Relaxed structures: Ag9In4 with Au on 11 of 36 Ag sites and Ga on 3 of 16 In sites

The cell and atoms relaxed within their starting symmetry. The learned potential PET-MAD chose the sites of any additives.

The crystal (Ag25Au11Ga3In13), relaxed in r2SCAN:
{"group": "Cm", "cell": {"a": 14.067, "b": 13.959, "c": 9.859, "beta": 90.8}, "sites": [["Ag", "2a", 0.0113, 0.5, 0.8427], ["Ag", "2a", 0.1012, 0, 0.1162], ["Ag", "2a", 0.1454, 0.5, 0.347], ["Ag", "2a", 0.1675, 0, 0.8355], ["Ag", "2a", 0.1746, 0, 0.5273], ["Ag", "2a", 0.3278, 0.5, 0.8246], ["Ag", "2a", 0.3336, 0, 0.3382], ["Ag", "2a", 0.3914, 0.5, 0.1061], ["Ag", "2a", 0.4903, 0.5, 0.3562], ["Ag", "2a", 0.4952, 0.5, 0.6472], ["Ag", "2a", 0.4969, 0, 0.1345], ["Ag", "4b", 0.1767, 0.1784, 0.9987], ["Ag", "4b", 0.1779, 0.3231, 0.4977], ["Ag", "4b", 0.3187, 0.3228, 0.995], ["Ag", "4b", 0.3369, 0.1182, 0.8362], ["Ag", "4b", 0.4965, 0.1651, 0.6618], ["Ag", "4b", 0.4969, 0.3926, 0.8976], ["Ag", "4b", 0.499, 0.3239, 0.1769], ["Au", "2a", 0.3095, 0.5, 0.5212], ["Au", "4b", 0.0174, 0.1771, 0.4793], ["Au", "4b", 0.149, 0.3314, 0.1864], ["Au", "4b", 0.1747, 0.3627, 0.7981], ["Au", "4b", 0.3092, 0.1616, 0.5316], ["Au", "4b", 0.3593, 0.1581, 0.148], ["Ga", "2a", 0.1297, 0.5, 0.6206], ["Ga", "2a", 0.2885, 0, 0.0495], ["Ga", "2a", 0.3844, 0, 0.62], ["In", "2a", 0.1888, 0.5, 0.0324], ["In", "4b", 0.0125, 0.3114, 0.963], ["In", "4b", 0.144, 0.1739, 0.7023], ["In", "4b", 0.1814, 0.1453, 0.3055], ["In", "4b", 0.3311, 0.3531, 0.3155], ["In", "4b", 0.3624, 0.3267, 0.6805], ["In", "4b", 0.4886, 0.1396, 0.3664]]}
